Relaxed surfaces of InMgBO4 (Pnma)

Miller indices refer to the conventional cell with roughly a = 9.5 Å, b = 3.2 Å, c = 9.5 Å. A slab's termination, or an adsorbate's site, needn't be the most stable one. Unless it was free, the lattice is the bulk crystal's, which may come from another functional.

A (210) slab (16 B, 16 In, 16 Mg and 64 O atoms), relaxed in r2SCAN+rVV10:
112
Lattice="9.5268 0 0 0 11.5415 0 0 0 23.8138" pbc="T T F"
O 1.042 1.708 7.131
O 3.721 7.479 7.131
O 6.197 1.791 7.42
O 2.272 4.342 7.397
O 8.093 7.562 7.42
O 2.491 10.113 7.397
O 9.402 4.63 7.515
O 4.888 10.4 7.515
B 1.149 5.106 7.729
B 3.615 10.877 7.729
In 8.817 2.585 7.829
In 5.473 8.356 7.829
Mg 2.764 2.407 7.874
In 3.913 5.567 7.899
Mg 2 8.178 7.874
In 0.851 11.338 7.899
B 5.972 2.925 8.082
B 8.319 8.696 8.082
Mg 7.825 5.736 8.163
Mg 6.465 11.507 8.163
O 3.396 0.542 8.354
O 8.406 0.544 8.393
O 4.66 3.405 8.359
O 1.367 6.313 8.354
O 5.884 6.315 8.393
O 0.103 9.176 8.359
O 7.085 3.67 8.542
O 7.205 9.441 8.542
O 2.279 2.586 9.918
O 2.484 8.356 9.918
O 9.406 2.79 10.039
O 3.636 5.645 9.986
O 4.884 8.561 10.039
O 1.128 11.416 9.986
O 8.193 5.735 10.126
O 6.097 11.506 10.126
Mg 2.965 0.511 10.412
B 1.148 3.291 10.361
Mg 1.798 6.281 10.412
B 3.616 9.062 10.361
In 8.749 0.698 10.508
In 5.541 6.469 10.508
In 4.057 3.652 10.552
In 0.706 9.423 10.552
Mg 7.728 3.846 10.746
Mg 6.562 9.617 10.746
B 5.934 1.101 10.832
B 8.357 6.872 10.832
O 4.649 1.57 11.121
O 1.286 4.425 11.072
O 0.115 7.341 11.121
O 3.477 10.195 11.072
O 5.908 4.506 11.182
O 8.382 10.277 11.182
O 7.06 1.806 11.262
O 7.23 7.577 11.262
O 2.297 0.733 12.552
O 3.618 3.804 12.631
O 2.466 6.504 12.552
O 1.145 9.575 12.631
O 9.412 0.969 12.693
O 8.241 3.886 12.742
O 4.878 6.74 12.693
O 6.05 9.656 12.742
B 1.17 1.438 12.981
B 3.593 7.209 12.981
Mg 1.798 4.464 13.068
Mg 2.965 10.235 13.068
In 3.985 1.842 13.306
In 5.47 4.658 13.261
In 0.778 7.612 13.306
In 8.821 10.429 13.261
Mg 7.729 2.029 13.402
Mg 6.561 7.799 13.402
B 8.379 5.019 13.452
B 5.911 10.789 13.452
O 1.334 2.575 13.688
O 3.43 8.346 13.688
O 5.891 2.665 13.828
O 0.121 5.52 13.775
O 8.399 8.436 13.828
O 4.643 11.291 13.775
O 7.248 5.725 13.896
O 7.043 11.495 13.896
O 2.442 4.64 15.272
O 2.322 10.411 15.272
O 3.643 1.996 15.421
O 1.121 7.766 15.421
O 8.159 1.997 15.46
O 4.867 4.905 15.455
O 6.131 7.768 15.46
O 9.424 10.676 15.455
Mg 1.702 2.574 15.65
B 3.555 5.385 15.732
Mg 3.062 8.345 15.65
B 1.208 11.156 15.732
Mg 7.527 0.132 15.94
In 5.614 2.743 15.915
Mg 6.763 5.903 15.94
In 8.676 8.514 15.915
In 0.71 5.725 15.985
In 4.054 11.496 15.985
B 8.378 3.204 16.085
B 5.912 8.975 16.085
O 0.124 3.68 16.299
O 4.639 9.451 16.299
O 1.434 0.749 16.394
O 7.254 3.968 16.417
O 3.329 6.519 16.394
O 7.036 9.739 16.417
O 5.805 0.831 16.682
O 8.485 6.602 16.682

A (110) slab (16 B, 16 In, 16 Mg and 64 O atoms), relaxed in r2SCAN+rVV10:
112
Lattice="9.5268 0 0 0 10.0617 0 0 0 26.7212" pbc="T T F"
O 2.278 5.692 7.249
O 9.393 6.173 7.424
B 1.198 6.586 7.458
In 3.824 7.074 7.669
O 5.743 7.849 7.69
O 1.066 3.204 7.847
O 1.597 7.851 7.765
Mg 7.575 7.078 7.911
O 6.057 3.276 8.086
In 8.887 4.252 8.315
Mg 2.785 4.063 8.4
B 5.902 4.535 8.452
O 4.628 5.133 8.649
O 7.059 5.337 8.685
O 2.493 0.306 8.98
O 4.872 0.63 9.043
B 3.601 1.133 9.128
In 0.859 1.599 9.134
Mg 6.465 1.818 9.339
O 3.37 2.457 9.42
O 8.4 2.46 9.38
O 8.169 7.924 9.549
O 3.629 7.769 9.613
Mg 1.804 8.556 9.715
In 5.496 8.78 9.694
B 8.339 9.208 9.976
O 0.097 9.725 10.151
O 7.217 9.985 10.228
O 2.268 4.878 10.288
O 9.397 5.085 10.353
B 1.139 5.67 10.541
In 4.09 6.009 10.675
Mg 7.755 6.289 10.841
O 1.249 6.95 10.936
O 5.934 7.065 10.936
O 1.105 2.26 11.114
O 6.133 2.369 11.228
Mg 2.942 2.982 11.377
In 8.732 3.174 11.401
B 5.945 3.65 11.602
O 4.655 4.162 11.762
O 7.057 4.466 11.82
O 2.47 9.327 11.895
O 4.877 9.583 11.919
B 3.602 0.068 12.095
In 0.741 0.481 12.209
Mg 6.547 0.704 12.337
O 3.453 1.36 12.473
O 8.388 1.438 12.55
O 3.636 6.703 12.619
O 8.21 6.856 12.716
Mg 1.813 7.487 12.838
In 5.505 7.721 12.912
B 8.364 8.132 13.133
O 2.291 3.787 13.34
O 0.117 8.67 13.308
O 9.41 4.039 13.413
O 7.236 8.923 13.381
B 1.163 4.578 13.589
In 4.021 4.989 13.809
Mg 7.714 5.223 13.883
O 1.317 5.854 14.005
O 5.891 6.007 14.102
O 1.139 1.21 14.171
O 6.073 1.288 14.249
Mg 2.98 1.944 14.384
In 8.786 2.167 14.512
B 5.924 2.58 14.626
O 4.65 3.126 14.802
O 7.056 3.382 14.827
O 2.469 8.244 14.901
O 4.872 8.548 14.959
B 3.582 9.06 15.119
In 0.795 9.536 15.32
Mg 6.585 9.728 15.345
O 3.394 0.279 15.494
O 8.421 0.388 15.607
O 3.593 5.645 15.785
O 8.278 5.76 15.785
Mg 1.771 6.421 15.88
In 5.437 6.701 16.046
B 8.388 7.039 16.18
O 0.13 7.625 16.368
O 7.259 7.832 16.433
O 2.31 2.725 16.493
O 9.43 2.984 16.57
B 1.188 3.501 16.745
In 4.031 3.929 17.027
Mg 7.723 4.153 17.006
O 5.898 4.941 17.109
O 1.357 4.786 17.172
O 1.127 0.188 17.341
O 6.157 0.191 17.301
Mg 3.062 0.83 17.382
In 8.668 1.049 17.588
B 5.926 1.515 17.593
O 4.655 2.018 17.679
O 7.034 2.342 17.742
O 2.467 7.372 18.037
O 4.898 7.577 18.072
B 3.625 8.175 18.269
Mg 6.742 8.646 18.321
In 0.64 8.458 18.407
O 3.47 9.433 18.635
Mg 1.952 5.632 18.81
O 8.461 9.505 18.874
O 3.784 4.861 19.031
O 7.929 4.859 18.957
In 5.703 5.635 19.053
B 8.329 6.123 19.263
O 0.134 6.537 19.297
O 7.249 7.018 19.472
